Relaxed crystal structures

Ta3SI7 (P3m1), relaxed in r2SCAN+D3:
{"group": "P3m1", "cell": {"a": 7.571, "c": 6.784}, "sites": [["Ta", "3d", 0.1283, 0.8717, 0], ["S", "1a", 0, 0, 0.2535], ["I", "1b", "1/3", "2/3", 0.7883], ["I", "3d", 0.5021, 0.4979, 0.2286], ["I", "3d", 0.8313, 0.1687, 0.7262]]}

Ta3SBr7 (Cm), relaxed in r2SCAN+D3:
{"group": "Cm", "cell": {"a": 12.277, "b": 7.085, "c": 8.788, "beta": 133.82}, "sites": [["Ta", "2a", 0.135, 0, 0], ["Ta", "4b", 0.9336, 0.2007, -0.0013], ["S", "2a", 0.1362, 0, 0.2737], ["Br", "2a", 0.2254, 0, 0.7803], ["Br", "2a", 0.6137, 0, 0.2228], ["Br", "4b", 0.3612, 0.2535, 0.2237], ["Br", "2a", 0.6989, 0, 0.73], ["Br", "4b", 0.9535, 0.2532, 0.7322]]}

Nb3SI7 (P3m1), relaxed in r2SCAN+D3:
{"group": "P3m1", "cell": {"a": 7.608, "c": 6.769}, "sites": [["Nb", "3d", 0.1293, 0.8707, 0], ["S", "1a", 0, 0, 0.2511], ["I", "1b", "1/3", "2/3", 0.7858], ["I", "3d", 0.5021, 0.4979, 0.2311], ["I", "3d", 0.8314, 0.1686, 0.7263]]}

Ta3SI4Br3 (P3m1), relaxed in r2SCAN+D3:
{"group": "P3m1", "cell": {"a": 7.372, "c": 6.539}, "sites": [["Ta", "3d", 0.1314, 0.8686, 0], ["S", "1a", 0, 0, 0.2639], ["I", "1b", "1/3", "2/3", 0.771], ["Br", "3d", 0.4999, 0.5001, 0.2123], ["I", "3d", 0.83, 0.17, 0.7149]]}

Cd2SI2 (P3m1), relaxed in r2SCAN+D3:
{"group": "P3m1", "cell": {"a": 4.209, "c": 10.271}, "sites": [["I", "1a", 0, 0, 0], ["Cd", "1b", "1/3", "2/3", 0.1808], ["S", "1c", "2/3", "1/3", 0.2921], ["Cd", "1c", "2/3", "1/3", 0.5239], ["I", "1b", "1/3", "2/3", 0.6765]]}

Cu6SI4 (P3m1), relaxed in r2SCAN+D3:
{"group": "P3m1", "cell": {"a": 4.102, "c": 17.394}, "sites": [["I", "1a", 0, 0, 0], ["Cu", "1b", "1/3", "2/3", 0.0752], ["Cu", "1a", 0, 0, 0.1482], ["S", "1b", "1/3", "2/3", 0.2072], ["Cu", "1c", "2/3", "1/3", 0.2026], ["Cu", "1b", "1/3", "2/3", 0.3373], ["I", "1c", "2/3", "1/3", 0.3985], ["Cu", "1c", "2/3", "1/3", 0.5477], ["I", "1a", 0, 0, 0.6014], ["Cu", "1a", 0, 0, 0.7517], ["I", "1b", "1/3", "2/3", 0.8055]]}

ScSI (Pmmn), relaxed in r2SCAN+D3:
{"group": "Pmmn", "origin": 2, "cell": {"a": 3.899, "b": 5.064, "c": 8.969}, "sites": [["Sc", "2b", 0.25, 0.75, 0.112], ["S", "2a", 0.25, 0.25, 0.0761], ["I", "2a", 0.25, 0.25, 0.6523]]}

ScSI (P3m1), relaxed in PBE:
{"group": "P3m1", "cell": {"a": 3.918, "c": 7.159}, "sites": [["Sc", "1a", 0, 0, 0], ["S", "1b", "1/3", "2/3", 0.1537], ["I", "1c", "2/3", "1/3", 0.7219]]}

TaHS2 (P3m1), relaxed in PBE:
{"group": "P3m1", "cell": {"a": 3.378, "c": 6.48}, "sites": [["Ta", "1a", 0, 0, 0], ["S", "1b", "1/3", "2/3", 0.2334], ["S", "1b", "1/3", "2/3", 0.762], ["H", "1b", "1/3", "2/3", 0.4566]]}

TaHS2 (P63/mmc), relaxed in r2SCAN+D3:
{"group": "P6_3/mmc", "cell": {"a": 3.323, "c": 12.634}, "sites": [["Ta", "2b", 0, 0, 0.25], ["S", "4f", "1/3", "2/3", 0.1215], ["H", "2d", "1/3", "2/3", 0.75]]}

TaHS2 (Cm), relaxed in r2SCAN+D3:
{"group": "Cm", "cell": {"a": 5.759, "b": 10.007, "c": 6.605, "beta": 107.15}, "sites": [["Ta", "2a", 0.3125, 0, 0], ["Ta", "4b", 0.8297, 0.1704, -0.0016], ["S", "2a", 0.7434, 0, 0.2418], ["S", "4b", 0.7406, 0.3357, 0.2554], ["S", "2a", 0.5799, 0, 0.7529], ["S", "4b", 0.5687, 0.3357, 0.7428], ["H", "4b", -0.0076, 0.3345, -0.0007], ["H", "2a", 0.8288, 0, 0.4569]]}

Mg2SI2 (P3m1), relaxed in r2SCAN+D3:
{"group": "P3m1", "cell": {"a": 4.098, "c": 10.084}, "sites": [["I", "1a", 0, 0, 0], ["Mg", "1b", "1/3", "2/3", 0.1808], ["S", "1c", "2/3", "1/3", 0.2915], ["Mg", "1c", "2/3", "1/3", 0.518], ["I", "1b", "1/3", "2/3", 0.667]]}

Hg2SI2 (P3m1), relaxed in PBE:
{"group": "P3m1", "cell": {"a": 4.342, "c": 10.816}, "sites": [["I", "1a", 0, 0, 0], ["Hg", "1b", "1/3", "2/3", 0.1706], ["S", "1c", "2/3", "1/3", 0.2769], ["Hg", "1c", "2/3", "1/3", 0.4992], ["I", "1b", "1/3", "2/3", 0.6503]]}

Ta3SeI7 (P3m1), relaxed in r2SCAN+D3:
{"group": "P3m1", "cell": {"a": 7.588, "c": 6.845}, "sites": [["Ta", "3d", 0.1291, 0.8709, 0], ["Se", "1a", 0, 0, 0.2744], ["I", "1b", "1/3", "2/3", 0.7886], ["I", "3d", 0.5018, 0.4982, 0.2255], ["I", "3d", 0.8312, 0.1688, 0.7294]]}
